Relaxed structures: amorphous SiO2/HfO2 with an oxide layer of 75% Tl and 25% Sn

Each slab has the added oxide between SiO2 below and HfO2 above. Learned potentials melted, quenched and relaxed it. DFT then relaxed only its middle, for up to 12 steps.

A slab (Hf24O103Si24Sn2Tl6), relaxed in r2SCAN:
159
Lattice="10.5 0 0 0 10.5 0 0 0 29" pbc="T T F"
O 3.835 1.949 5.221
O 5.42 7.312 5.22
O 4.566 9.791 5.303
O 7.179 9.641 5.381
O 4.214 4.76 5.468
O 2.009 0.063 5.654
O 0.617 8.298 5.711
O 9.753 10.49 5.713
O 0.619 5.64 5.847
O 2.869 7.014 5.759
Si 5.799 8.831 5.786
Si 3.579 0.453 5.864
Si 4.319 6.324 5.963
O 7.817 1.751 6.07
Si 3.627 3.347 6.067
Si 8.202 0.136 6.193
O 2.006 3.444 6.245
Si 0.658 9.84 6.209
Si 1.352 7.005 6.307
O 9.778 3.491 6.355
Si 0.667 4.243 6.677
Si 8.435 2.931 7.055
O 3.978 0.544 7.442
O 5.976 8.555 7.379
O 4.425 3.103 7.463
O 7.401 4.099 7.578
O 4.625 6.351 7.566
O 0.725 9.852 7.818
O 8.092 10.269 7.788
O 1.272 7.04 7.941
Si 4.677 1.736 8.301
O 0.771 4.534 8.276
O 8.822 2.155 8.422
Si 5.634 7.336 8.392
O 6.238 1.427 8.625
Si 7.788 0.97 8.836
O 6.863 6.361 8.842
Si 7.026 4.774 9.043
Si 1.14 5.89 9.072
Si 1.218 9.73 9.341
O 2.448 8.671 9.447
O 4.986 7.96 9.697
O 3.994 1.886 9.775
O 1.773 0.628 9.934
O 2.502 5.677 9.934
O 5.671 4.522 9.961
O 8.2 4.311 10.073
O 10.473 6.226 10.143
O 8.075 0.485 10.31
O 0.018 9.233 10.308
Si 3.704 8.553 10.447
Si 3.151 0.921 10.781
O 4.02 10.034 10.965
Si 5.619 5.035 11.528
Si 2.841 5.981 11.497
O 3.36 7.508 11.647
Si 8.262 3.953 11.66
Si 10.373 6.193 11.76
Si 8.277 0.869 11.854
O 6.15 6.532 11.893
Si 10.42 9.163 11.934
O 8.794 2.437 11.955
O 4.03 4.962 11.979
O 2.792 1.371 12.274
O 6.743 4.073 12.278
O 9.363 5.012 12.253
O 1.409 5.853 12.307
O 9.864 7.642 12.29
O 9.392 10.336 12.429
O 6.84 0.746 12.535
O 1.354 9.31 12.637
Tl 1.087 2.894 13.055
Sn 6.515 7.235 13.723
O 4.578 10.341 13.748
Si 6.15 0.061 13.843
Hf 2.599 10.243 13.896
O 6.912 9.128 14.045
O 1.109 0.915 14.542
O 7.798 6.263 14.769
O 4.896 6.972 14.796
O 6.447 1.095 15.051
O 2.735 8.784 15.285
Tl 1.008 7.06 15.4
Tl 6.288 4.724 15.834
O 9.117 0.403 16.283
Tl 3.406 3.066 16.27
Hf 0.54 0.736 16.428
Tl 9.652 4.342 16.444
O 2.784 0.792 16.544
Hf 4.18 7.787 16.473
Hf 7.275 1.065 16.802
Tl 8.379 7.939 16.772
O 2.912 6.524 17.161
O 0.59 2.421 17.443
O 8.148 2.711 17.538
O 5.697 6.798 17.499
O 6.9 9.877 17.75
O 5.602 2.131 17.829
O 1.034 9.836 17.88
O 4.256 9.164 18.102
O 0.589 5.841 18.256
Hf 2.972 0.245 18.404
O 8.098 5.827 18.61
O 2.949 2.41 18.737
Hf 2.477 5.988 19.058
O 4.369 4.89 19.207
Hf 6.187 5.985 19.221
Hf 0.916 2.588 19.424
Hf 5.841 9.695 19.406
O 9.672 1.052 19.507
Sn 8.216 2.524 19.498
Hf 4.847 2.699 19.502
Hf 9.76 6.009 19.648
O 9.528 8.023 19.63
Hf 10.49 9.715 19.607
O 9.7 3.842 19.71
O 4.432 0.636 19.799
O 1.627 0.64 20.012
O 7.011 0.915 20.018
O 6.762 3.945 19.96
O 1.948 7.643 19.993
O 6.528 7.826 19.994
O 1.767 4.326 20.058
O 0.404 2.496 21.639
O 5.649 2.512 21.638
O 0.407 5.999 21.64
O 5.652 6.002 21.638
O 0.401 9.505 21.633
O 5.651 9.499 21.63
O 2.928 2.506 21.837
O 8.178 2.505 21.832
O 2.931 6.003 21.833
O 8.183 6 21.827
O 2.928 9.504 21.826
O 8.175 9.501 21.837
Hf 1.813 0.753 22.119
Hf 7.065 0.754 22.119
Hf 1.815 4.254 22.125
Hf 7.062 4.254 22.122
Hf 7.064 7.749 22.119
Hf 1.815 7.754 22.117
Hf 4.399 2.505 23.223
Hf 9.649 2.501 23.221
Hf 4.4 6.004 23.223
Hf 9.648 6 23.22
Hf 4.399 9.503 23.214
Hf 9.651 9.501 23.218
O 0.442 0.749 23.593
O 3.252 0.752 23.645
O 5.691 0.755 23.586
O 8.502 0.754 23.646
O 0.442 4.249 23.595
O 5.693 4.257 23.597
O 8.501 4.254 23.649
O 8.502 7.747 23.646
O 0.442 7.756 23.587
O 3.252 7.757 23.644
O 5.692 7.754 23.59
O 3.251 4.257 23.654

A slab (Hf24O103Si24Sn2Tl6), relaxed in r2SCAN:
159
Lattice="10.5 0 0 0 10.5 0 0 0 29" pbc="T T F"
O 3.696 0.195 5.158
O 1.957 2.213 5.196
O 0.95 10.071 5.245
O 6.264 9.827 5.358
O 7.103 7.134 5.531
O 8.821 9.131 5.541
Si 2.177 0.62 5.618
O 6.562 4.452 5.626
O 9.173 5.46 5.622
O 1.336 4.87 5.712
O 0.394 7.495 5.873
Si 5.102 0.3 6.014
O 3.919 3.954 5.971
Si 7.304 8.705 5.986
Si 10.387 9.056 6.029
O 5.554 1.892 6.134
Si 2.313 3.588 6.062
Si 7.601 5.665 6.069
Si 0.138 5.901 6.223
Si 5.445 3.518 6.428
O 2.238 0.575 7.227
O 4.855 10.169 7.499
O 2.057 3.175 7.61
O 6.982 8.707 7.6
O 10.259 9.547 7.572
O 7.612 5.646 7.691
O 0.058 5.784 7.837
O 5.776 3.847 8.018
Si 1.889 1.726 8.294
O 4.657 7.613 8.404
Si 5.565 8.991 8.364
O 0.335 1.472 8.69
Si 6.919 4.729 8.822
Si 10.296 10.442 8.9
O 1.844 7.133 9.049
Si 0.602 6.064 9.4
Si 3.335 7.701 9.429
O 2.885 1.446 9.479
O 7.894 3.643 9.611
O 8.873 0.126 9.668
O 5.792 9.697 9.778
O 3.254 9.288 9.945
O 0.673 9.547 9.936
O 6.859 5.845 10.023
O 9.656 6.51 10.119
O 1.295 5 10.521
O 7.636 8.251 10.472
Si 3.202 0.309 10.558
Si 8.106 6.736 10.645
O 3.851 6.879 10.685
O 3.503 3.511 11.054
Si 6.453 9.169 11.146
O 6.057 2.834 11.176
Si 7.629 3.162 11.164
Si 8.727 0.37 11.271
O 4.474 0.897 11.318
O 8.657 1.958 11.501
Si 0.917 9.659 11.545
O 2.031 0.327 11.7
Si 4.589 2.483 11.732
Si 2.264 4.336 11.758
O 7.346 10.301 11.896
O 9.962 10.155 12.097
O 5.358 8.66 12.213
O 7.951 6.623 12.263
O 1.605 8.367 12.264
O 7.879 4.154 12.421
Sn 3.543 7.801 12.368
O 2.987 5.593 12.623
O 1.688 3.453 12.987
O 5.619 5.444 13.127
Si 7.276 5.46 13.198
O 4.469 2.54 13.316
Si 4.14 5.593 13.842
O 3.969 7.185 14.217
Tl 8.253 8.086 14.615
Sn 2.961 2.744 14.725
O 7.817 5.779 14.666
O 3.735 4.594 15.022
Tl 6.237 0.216 15.066
Tl 10.053 0.348 15.117
Tl 9.985 3.949 15.129
Tl 6.391 3.575 15.372
Tl 2.906 9.794 15.508
O 1.365 2.046 15.67
O 8.172 1.581 15.825
O 4.337 1.713 15.853
O 2.844 8.231 17.528
O 6.294 0.407 17.638
O 9.965 0.448 17.646
O 9.892 2.968 17.593
O 9.876 5.719 17.648
O 6.375 8.155 17.573
O 9.847 8.186 17.575
O 2.802 0.426 17.674
O 6.358 2.902 17.664
O 2.872 2.991 17.684
O 6.324 5.684 17.675
O 2.842 5.776 17.733
Hf 8.148 1.741 17.864
Hf 1.147 1.839 17.931
Hf 4.58 1.774 17.944
Hf 4.612 6.983 18.039
Hf 8.109 7.008 18.038
Hf 1.1 7.008 18.059
Hf 6.356 9.598 19.148
Hf 6.367 4.311 19.188
Hf 9.859 4.335 19.167
Hf 2.869 4.353 19.191
Hf 2.85 9.614 19.193
Hf 9.867 9.622 19.159
O 1.105 3.243 19.428
O 4.617 3.24 19.433
O 8.133 3.237 19.367
O 4.599 8.449 19.401
O 1.111 8.46 19.436
O 8.111 8.452 19.422
O 1.119 0.508 19.622
O 4.58 0.474 19.613
O 8.125 0.463 19.559
O 1.083 5.77 19.645
O 4.617 5.769 19.64
O 8.117 5.766 19.624
O 2.86 4.6 21.307
O 6.362 4.599 21.304
O 9.858 4.598 21.306
O 2.853 9.849 21.307
O 6.357 9.849 21.307
O 9.856 9.848 21.308
O 2.861 1.876 21.507
O 6.363 1.877 21.504
O 9.861 1.877 21.506
O 2.86 7.128 21.502
O 6.359 7.127 21.499
O 9.861 7.126 21.502
Hf 1.109 0.765 21.793
Hf 4.613 0.766 21.792
Hf 8.111 0.764 21.793
Hf 1.11 6.016 21.789
Hf 4.609 6.015 21.787
Hf 8.11 6.015 21.786
Hf 2.861 3.35 22.894
Hf 6.363 3.354 22.892
Hf 9.861 3.35 22.893
Hf 2.859 8.602 22.892
Hf 6.358 8.599 22.891
Hf 9.858 8.601 22.892
O 1.11 2.204 23.321
O 4.614 2.207 23.318
O 8.111 2.208 23.318
O 1.111 4.646 23.262
O 4.613 4.647 23.261
O 8.11 4.65 23.265
O 1.109 7.455 23.314
O 4.61 7.455 23.315
O 8.107 7.456 23.311
O 1.107 9.896 23.266
O 4.607 9.897 23.264
O 8.108 9.897 23.268

A slab (Hf24O103Si24Sn2Tl6), relaxed in r2SCAN:
159
Lattice="10.5 0 0 0 10.5 0 0 0 29" pbc="T T F"
O 8.274 3.358 5.135
O 6.327 1.685 5.216
O 5.627 4.313 5.45
O 10.084 5.055 5.544
O 4.597 10.316 5.576
O 1.891 0.118 5.675
Si 6.782 3.162 5.706
O 0.167 2.249 5.849
Si 9.652 3.538 5.991
O 1.067 7.062 5.997
O 9.02 7.674 6.016
O 9.786 10.264 5.976
Si 5.993 0.391 6.144
O 7.184 9.766 6.078
O 3.271 8.268 6.216
O 3.303 5.57 6.291
Si 3.222 9.884 6.296
Si 0.534 0.724 6.378
Si 10.114 6.482 6.354
Si 8.67 9.215 6.507
Si 4.653 4.762 6.716
Si 2.508 6.942 6.708
O 6.888 3.154 7.335
O 4.352 3.371 7.552
O 9.363 3.619 7.574
O 5.704 0.952 7.668
O 5.41 5.811 7.682
O 3.261 10.345 7.848
O 9.987 6.098 7.946
O 0.81 0.624 8.008
Si 5.638 2.513 8.141
O 8.748 9.251 8.128
O 2.224 7.022 8.301
Si 9.175 4.836 8.613
O 6.569 7.898 8.626
Si 2.168 0.381 8.898
O 7.698 5.417 8.877
Si 6.348 6.304 8.882
Si 7.721 8.862 9.339
O 2.746 4.676 9.398
O 2.604 1.842 9.62
O 5.888 2.868 9.678
Si 2.178 6.19 9.679
O 9.717 4.21 9.97
O 1.82 9.728 9.987
O 7.076 10.207 10.014
O 5.585 5.614 10.196
Si 2.703 3.347 10.374
O 0.774 5.968 10.398
Tl 10.139 1.467 10.543
O 3.02 7.292 10.591
O 8.437 8.069 10.57
Si 5.567 4.064 10.769
Si 2.398 8.7 11.13
O 4.066 3.587 11.248
O 1.365 3.506 11.294
Si 0.12 4.654 11.329
Si 7.019 0.326 11.536
O 7.86 1.712 11.594
O 3.561 9.537 11.839
O 6.672 3.978 11.939
O 5.535 0.648 12.057
O 9.424 3.733 12.245
Si 8.117 8.152 12.205
O 1.255 8.278 12.189
Si 7.93 3.093 12.537
O 7.829 9.759 12.472
O 6.894 7.264 12.647
O 0.388 5.613 12.701
Si 4.26 0.05 12.92
Si 0.469 7.174 13.095
O 9.447 7.762 13.079
Tl 4.629 7.271 13.195
O 3.224 1.267 13.278
O 7.846 2.805 14.089
O 4.763 9.652 14.13
O 2.829 4.305 14.448
O 1.158 7.167 14.598
Sn 2.915 2.382 14.868
Tl 9.843 4.004 14.873
Tl 7.133 5.965 14.889
Tl 6.649 0.14 15.228
Tl 9.761 9.612 15.253
Sn 2.581 5.989 15.39
O 1.265 2.002 15.855
O 4.214 6.926 15.911
O 8.107 7.911 15.916
O 4.45 1.985 15.972
O 2.023 5.849 17.294
O 9.607 1.092 17.672
O 9.669 3.6 17.724
O 9.761 6.346 17.725
O 6.353 6.393 17.67
O 6.17 8.937 17.67
O 6.405 1.131 17.771
Hf 0.826 2.342 17.796
O 2.775 3.241 17.804
O 6.365 3.646 17.77
Hf 4.664 7.575 17.764
Hf 8.057 7.588 17.825
O 2.713 8.551 17.794
O 9.93 8.864 17.76
Hf 4.722 2.389 17.893
Hf 8.019 2.291 18.216
Hf 0.922 7.447 18.161
O 1.249 0.726 18.947
O 4.284 0.752 19.021
O 4.3 6.045 19.074
Hf 2.683 4.759 19.195
Hf 6.244 5.042 19.223
Hf 6.267 10.18 19.228
Hf 9.772 10.213 19.22
Hf 9.709 4.981 19.265
Hf 2.789 9.928 19.294
O 7.999 6.075 19.498
O 8.038 0.86 19.639
O 0.949 3.508 19.642
O 1.042 6.074 19.609
O 8.013 8.868 19.582
O 4.526 3.586 19.692
O 4.563 8.781 19.706
O 8.021 3.577 19.76
O 0.985 8.801 19.768
O 2.757 4.701 21.368
O 6.258 4.705 21.369
O 9.749 4.706 21.37
O 2.756 9.95 21.363
O 6.258 9.954 21.365
O 9.748 9.954 21.365
O 2.76 2.175 21.559
O 6.261 2.177 21.565
O 9.759 2.179 21.562
O 2.759 7.424 21.561
O 6.259 7.427 21.565
O 9.758 7.427 21.563
Hf 1.01 8.539 21.847
Hf 4.511 8.539 21.848
Hf 1.01 3.29 21.851
Hf 4.51 3.29 21.85
Hf 8.009 3.295 21.854
Hf 8.009 8.544 21.851
Hf 2.76 0.703 22.946
Hf 9.758 0.705 22.949
Hf 6.26 0.704 22.95
Hf 2.759 5.954 22.951
Hf 6.26 5.955 22.954
Hf 9.758 5.956 22.954
O 1.008 4.66 23.322
O 4.509 4.659 23.324
O 8.007 4.662 23.332
O 1.007 9.909 23.316
O 4.509 9.909 23.319
O 8.008 9.911 23.326
O 4.509 1.85 23.376
O 1.011 1.85 23.375
O 8.011 1.852 23.377
O 1.01 7.102 23.376
O 4.509 7.102 23.378
O 8.011 7.103 23.379

A slab (Hf24O103Si24Sn2Tl6), relaxed in r2SCAN:
159
Lattice="10.5 0 0 0 10.5 0 0 0 30" pbc="T T F"
O 10.432 10.447 5.463
O 2.629 0.649 5.564
O 0.204 5.222 5.561
O 7.85 9.579 5.587
O 0.784 2.546 5.742
O 2.8 4.302 5.681
O 5.471 4.987 5.793
O 8.093 5.905 5.752
O 6.049 7.687 5.946
O 9.876 7.841 5.915
Si 1.084 0.961 6.045
O 5.212 10.276 5.96
Si 1.238 4.073 6.143
Si 9.383 9.387 6.157
O 4.524 2.376 6.277
Si 6.55 6.152 6.26
Si 9.622 6.257 6.262
Si 6.425 9.243 6.344
Si 4.026 0.804 6.433
Si 4.257 4.004 6.376
O 1.032 0.646 7.633
O 1.184 4.244 7.754
O 9.28 9.691 7.762
O 4.113 4.438 7.934
O 6.723 6.075 7.854
O 9.85 6.064 7.881
O 6.734 9.429 7.947
O 3.598 0.367 7.966
Si 8.024 10.09 8.71
Si 2.177 0.593 8.755
O 7.815 1.216 8.8
Si 0.467 5.274 8.774
O 5.628 2.714 9.08
Si 4.701 4.015 9.347
O 2.021 2.064 9.387
O 1.479 6.402 9.381
Si 6.716 6.151 9.483
Si 6.888 2.035 9.886
O 1.956 10.023 9.934
O 0.023 4.322 9.97
O 5.628 5.094 10.04
O 6.113 7.561 9.962
O 8.162 9.494 10.2
O 8.048 5.677 10.3
O 3.483 3.908 10.411
O 7.795 3.105 10.667
Si 2.632 2.587 10.763
O 3.653 6.972 10.805
O 4.574 9.479 10.781
Si 2.066 6.748 10.852
O 6.242 1.039 11.017
Si 4.98 7.914 11.075
O 3.675 1.478 11.221
Si 1.365 9.66 11.405
O 10.33 10.145 11.432
Si 4.837 0.394 11.5
Si 0.498 4.304 11.511
Si 8.063 4.508 11.487
O 1.424 8.059 11.53
Si 8.932 9.338 11.599
O 1.429 2.983 11.792
O 1.501 5.554 11.839
O 9.113 7.793 12.129
O 9.566 4.362 12.24
O 5.515 7.742 12.55
O 7.099 4.734 12.727
O 2.116 10.283 12.702
O 8.226 9.781 13.035
O 4.688 0.188 13.1
Tl 4.871 4.107 13.143
Si 8.706 8.269 13.694
Si 3.313 10.098 13.813
O 3.475 8.565 14.271
O 7.5 7.476 14.387
Tl 1.519 6.849 14.507
Tl 6.921 1.43 14.635
Hf 5.468 7.768 14.585
O 9.999 8.348 14.623
O 4.429 5.995 14.669
Tl 8.403 5.079 14.874
O 3.023 0.465 15.176
Tl 1.464 2.582 15.182
O 5.67 9.672 15.411
Tl 10.095 10.28 16.044
O 6.216 4.086 16.117
Hf 4.653 5.24 16.496
O 3.026 3.874 16.554
O 5.764 7.057 16.597
Sn 4.227 10.178 16.653
O 7.698 1.944 17.11
O 4.828 1.278 17.676
O 3.027 9.008 17.72
O 0.76 2.471 17.884
Hf 7.2 3.807 17.932
O 8.127 5.795 17.924
O 3.149 6.018 17.93
O 0.251 8.841 17.906
O 0.585 5.733 18.016
O 8.053 9.252 18
O 5.588 9.314 18.111
Sn 1.872 4.122 18.19
Hf 6.943 0.569 18.339
Hf 6.956 7.512 18.261
Hf 1.716 7.537 18.389
O 5.636 5.154 18.455
O 6.31 2.62 19.262
O 8.828 3.751 19.255
O 8.624 0.694 19.469
Hf 10.12 2.128 19.533
Hf 9.579 5.702 19.463
Hf 9.605 9.235 19.483
Hf 4.414 2.041 19.642
O 3.438 3.846 19.554
Hf 4.227 9.27 19.635
Hf 4.275 5.855 19.716
O 3.262 0.465 19.817
O 8.488 7.466 19.779
O 3.115 7.56 19.913
O 0.757 3.955 20.031
O 0.505 7.426 20.014
O 5.774 7.368 19.974
O 0.472 0.322 20.125
O 5.809 0.324 20.106
O 9.88 5.642 21.628
O 4.661 9.107 21.625
O 9.925 2.186 21.715
O 4.652 5.713 21.697
O 9.857 9.086 21.726
O 4.728 2.194 21.846
O 1.993 5.697 21.848
O 1.916 9.159 21.788
O 1.933 2.041 21.934
Hf 5.919 0.354 22.081
Hf 1.093 3.905 22.075
O 7.188 5.398 22.137
Hf 0.886 7.36 22.094
Hf 0.804 0.356 22.158
Hf 6.129 7.224 22.265
O 7.164 9.25 22.308
O 7.238 1.766 22.733
Hf 6.04 3.703 23.224
Hf 3.403 9.132 23.203
Hf 8.767 5.583 23.322
Hf 3.522 5.833 23.357
Hf 8.825 8.925 23.359
Hf 3.455 1.946 23.455
Hf 9 2.246 23.454
O 2.679 3.91 23.526
O 10.263 3.909 23.601
O 4.751 7.662 23.639
O 4.698 0.169 23.651
O 10.073 7.335 23.663
O 2.259 7.45 23.692
O 2.148 0.292 23.764
O 9.671 0.32 23.807
O 7.633 7.276 23.782
O 5.211 5.189 24.143
O 7.85 3.855 24.163
O 4.98 2.636 24.463

A slab (Hf24O103Si24Sn2Tl6), relaxed in r2SCAN:
159
Lattice="10.5 0 0 0 10.5 0 0 0 29" pbc="T T F"
O 8.019 7.15 5.115
O 6.321 9.27 5.22
O 5.318 6.712 5.366
O 4.869 4.063 5.507
O 8.17 0.663 5.57
O 5.598 1.404 5.742
Si 6.573 7.713 5.693
O 0.346 6.641 5.762
O 3.066 2.214 5.92
Si 6.651 0.181 6.007
O 2.818 5.676 6.013
Si 4.449 5.534 6.107
O 0.367 1.914 6.158
Si 4.62 2.615 6.24
Si 9.285 6.987 6.153
O 8.524 3.012 6.339
Si 9.27 1.555 6.435
O 1.88 10.378 6.485
Si 1.857 1.486 6.717
Si 1.638 6.504 6.764
O 9.398 8.479 6.806
O 8.886 5.684 7.036
O 2.342 7.92 7.084
O 6.735 7.722 7.312
Si 8.494 4.187 7.452
O 6.513 10.289 7.605
O 4.791 5.529 7.703
Si 1.972 9.331 7.718
O 9.37 0.597 7.758
O 4.869 2.918 7.841
Si 9.541 9.507 8.062
O 7.057 4.287 8.152
O 1.124 5.967 8.23
O 2.27 1.735 8.305
Si 6.81 8.898 8.422
O 9.59 3.572 8.48
Si 5.484 4.293 8.497
O 0.569 9.319 8.555
O 3.149 9.835 8.71
O 8.335 9.051 9.063
Si 2.957 0.781 9.431
O 5.806 8.648 9.622
Si 1.121 5.998 9.838
O 4.481 1.039 9.952
Si 9.8 3.706 10.101
O 5.31 4.373 10.091
O 10.236 5.287 10.345
O 1.302 7.511 10.449
O 2.407 5.206 10.452
O 2.019 0.915 10.729
O 0.46 2.797 10.729
O 8.366 3.266 10.749
Si 5.494 8.152 11.134
O 6.066 6.626 11.24
O 3.866 8.05 11.256
Si 4.543 1.567 11.476
Si 5.554 5.136 11.502
O 3.426 2.743 11.581
O 6.098 1.953 11.73
Si 1.745 2.409 11.714
Si 2.325 7.883 11.675
Si 7.386 2.933 12
Tl 8.464 9.986 12.008
Si 2.627 5.086 12.082
O 6.213 9.057 12.225
O 6.698 4.368 12.386
O 4.221 5.125 12.418
O 1.85 9.223 12.43
O 4.008 0.461 12.601
O 1.66 3.934 12.632
O 2.152 6.577 12.682
O 1.476 1.401 13.024
Si 2.458 0.105 13.066
O 8.243 2.22 13.137
Tl 10.126 6.766 13.805
Tl 5.446 9.568 14.486
O 2.579 10.235 14.664
O 7.942 0.055 14.856
O 9.309 3.843 15.01
Sn 8.678 1.922 15.059
Tl 6.458 4.753 15.271
O 10.242 8.994 15.33
O 10.427 1.28 16.039
Hf 1.198 10.132 16.039
O 0.32 6.35 16.125
O 7.104 2.38 16.214
O 7.224 7.746 16.236
Hf 8.516 9.232 16.207
Sn 10.314 4.509 16.508
Tl 3.877 2.187 16.709
Tl 3.729 7.176 16.754
O 1.306 3.526 17.39
O 1.56 8.691 17.425
O 8.72 0.173 17.75
O 1.895 0.651 17.776
O 9.011 5.513 17.844
O 5.777 5.696 17.806
O 5.636 0.591 17.89
O 9.107 2.916 17.928
O 9.129 8.155 17.972
Hf 7.275 1.7 18.13
O 2.086 6.01 18.117
Hf 7.366 6.896 18.117
Hf 0.426 7.101 18.201
Hf 0.3 1.882 18.254
O 3.821 3.467 18.866
O 3.847 8.688 18.917
O 6.982 8.536 19.225
O 7.017 3.297 19.333
Hf 2.152 9.716 19.323
Hf 2.139 4.527 19.391
Hf 9.008 4.322 19.544
Hf 5.368 4.611 19.451
Hf 9.017 9.583 19.516
Hf 5.359 9.878 19.451
O 0.381 3.267 19.743
O 0.416 8.56 19.696
O 0.078 0.562 19.811
O 7.37 0.526 19.938
O 0.13 5.804 19.866
O 7.387 5.792 19.929
O 3.69 0.489 19.991
O 3.777 5.724 20.041
O 2.005 4.619 21.582
O 5.501 4.62 21.585
O 9.01 4.623 21.584
O 2.001 9.87 21.577
O 5.51 9.871 21.578
O 9.005 9.873 21.577
O 2.009 1.898 21.765
O 5.504 1.899 21.77
O 9.006 1.898 21.771
O 2.006 7.144 21.775
O 5.505 7.147 21.773
O 9.004 7.147 21.773
Hf 0.257 0.779 22.057
Hf 3.755 0.781 22.056
Hf 7.255 0.781 22.059
Hf 0.255 6.028 22.067
Hf 3.755 6.028 22.067
Hf 7.254 6.031 22.064
Hf 2.008 3.363 23.163
Hf 5.504 3.364 23.166
Hf 9.008 3.364 23.164
Hf 2.005 8.614 23.162
Hf 5.506 8.615 23.161
Hf 9.005 8.618 23.162
O 0.26 4.657 23.541
O 3.751 4.654 23.541
O 7.255 4.657 23.535
O 0.254 9.908 23.532
O 3.753 9.905 23.524
O 7.257 9.91 23.533
O 0.259 2.214 23.584
O 3.755 2.211 23.59
O 7.255 2.217 23.587
O 0.253 7.467 23.59
O 3.757 7.465 23.593
O 7.254 7.467 23.59

A slab (Hf24O103Si24Sn2Tl6), relaxed in r2SCAN:
159
Lattice="10.5 0 0 0 10.5 0 0 0 29" pbc="T T F"
O 5.676 0.878 5.022
O 5.989 3.707 5.154
O 4.788 8.552 5.238
O 7.83 5.786 5.429
O 5.156 6.067 5.784
Si 5.198 10.013 5.841
Si 5.959 2.256 5.904
Si 6.423 5.077 5.93
O -0.001 6.681 5.877
O 2.629 6.923 5.916
Si 4.192 7.309 6.144
O 2.158 2.069 6.298
O 1.403 4.589 6.293
Si 8.938 6.659 6.284
O 8.448 8.192 6.277
O 8.978 0.225 6.512
O 7.445 2.252 6.527
O 3.774 10.405 6.51
Si 1.363 6.176 6.616
O 10.113 2.678 6.82
O 6.44 9.789 6.862
O 4.737 2.256 7.004
Si 1.163 3.161 6.98
Si 3.377 1.341 7.094
Si 8.837 1.728 7.124
Si 8.029 9.513 7.07
O 6.666 4.734 7.524
O 4.245 7.67 7.741
O 8.926 6.031 7.795
O 1.363 6.406 8.244
O 6.693 7.176 8.365
O 1.645 3.34 8.535
Si 7.486 5.762 8.478
Tl 1.222 9.374 8.459
O 2.813 1.052 8.591
O 8.643 1.626 8.732
O 8.263 9.516 8.68
Si 5.213 7.354 8.982
Si 2.54 2.46 9.54
Si 8.586 0.271 9.675
O 4.644 6.029 9.742
O 7.729 4.827 9.808
Si 1.166 6.538 9.873
O 5.322 8.753 9.905
O 3.727 3.461 10.052
O 2.035 5.282 10.344
O 1.772 7.964 10.293
O 9.996 0.387 10.483
O 10.155 6.359 10.464
Si 3.607 5.043 10.618
O 1.636 1.891 10.712
O 9.723 3.032 10.744
O 7.482 10.417 10.764
Si 8.308 3.829 11.004
Si 5.984 9.829 10.992
O 5.236 0.813 11.084
Si 0.105 1.75 11.202
O 7.315 2.589 11.423
Si 5.842 2.096 12.007
Si 9.473 6.307 11.96
O 8.356 7.5 12.037
O 3.659 5.618 12.129
O 5.181 3.542 12.234
O 8.674 4.887 12.177
Tl 2.936 8.22 12.402
O 6.102 8.973 12.36
O 0.273 1.487 12.78
O 6.138 6.442 13.04
Si 7.046 7.77 13.03
O 0.109 6.455 13.099
O 2.979 1.647 13.289
O 5.668 1.371 13.489
Hf 4.892 5.011 13.617
O 1.358 3.708 13.674
Si 1.457 2.11 13.769
Tl 10.087 9.08 14.172
Si 4.264 1.675 14.307
O 7.594 8.213 14.467
Hf 1.206 5.521 14.592
O 4.455 3.22 14.829
O 3.202 5.518 14.937
O 1.221 1.378 15.189
O 3.982 0.61 15.505
O 5.713 5.335 15.532
O 0.956 7.338 15.679
Tl 7.199 10.431 15.886
Tl 4.242 8.468 16.032
O 0.397 4.591 16.056
Tl 7.873 6.346 16.202
Hf 4.221 4.487 16.491
Sn 2.376 1.076 16.807
O 3.685 2.64 17.158
Hf 0.75 7.928 17.546
O 2.142 9.679 17.507
O 5.669 9.415 17.599
O 1.028 2.141 17.8
O 9.837 9.206 17.838
Hf 0.693 4.018 17.887
O 2.639 4.969 17.96
O 9.143 3.974 18.233
O 5.557 4.19 18.165
O 7.872 0.541 18.251
O 10.389 6.324 18.401
Hf 8.003 2.436 18.924
O 3.164 1.002 19.037
Hf 4.348 2.584 19.043
O 2.156 7.654 19.074
O 7.603 6.455 19.433
Sn 6.101 10.067 19.366
O 6.005 1.636 19.46
Hf 9.386 10.228 19.534
Hf 2.561 9.683 19.605
O 4.457 6.581 19.712
O 9.49 1.697 19.795
Hf 5.979 5.422 19.795
Hf 9.243 5.408 19.751
Hf 2.643 5.833 19.799
O 0.789 4.527 20.055
O 7.629 3.969 20.298
O 4.085 4.073 20.32
O 4.402 9.33 20.26
O 7.722 9.321 20.263
O 0.676 9.507 20.275
O 2.47 0.078 21.917
O 5.97 0.082 21.918
O 9.463 0.083 21.918
O 2.471 5.328 21.916
O 5.968 5.331 21.916
O 9.462 5.332 21.917
O 2.475 2.802 22.108
O 5.975 2.805 22.114
O 9.474 2.806 22.114
O 2.475 8.053 22.109
O 5.976 8.055 22.114
O 9.473 8.057 22.114
Hf 0.725 3.919 22.4
Hf 4.224 3.92 22.401
Hf 7.723 3.922 22.403
Hf 0.725 9.169 22.401
Hf 4.226 9.169 22.402
Hf 7.723 9.172 22.405
Hf 2.475 1.333 23.5
Hf 5.974 1.334 23.503
Hf 9.473 1.336 23.503
Hf 2.475 6.582 23.499
Hf 5.975 6.582 23.502
Hf 9.473 6.585 23.502
O 0.721 0.04 23.87
O 4.225 0.039 23.873
O 7.72 0.043 23.878
O 0.727 2.481 23.927
O 4.222 2.481 23.928
O 7.725 2.484 23.929
O 0.721 5.289 23.869
O 4.224 5.288 23.872
O 7.719 5.292 23.875
O 0.727 7.73 23.926
O 4.224 7.73 23.928
O 7.726 7.733 23.93
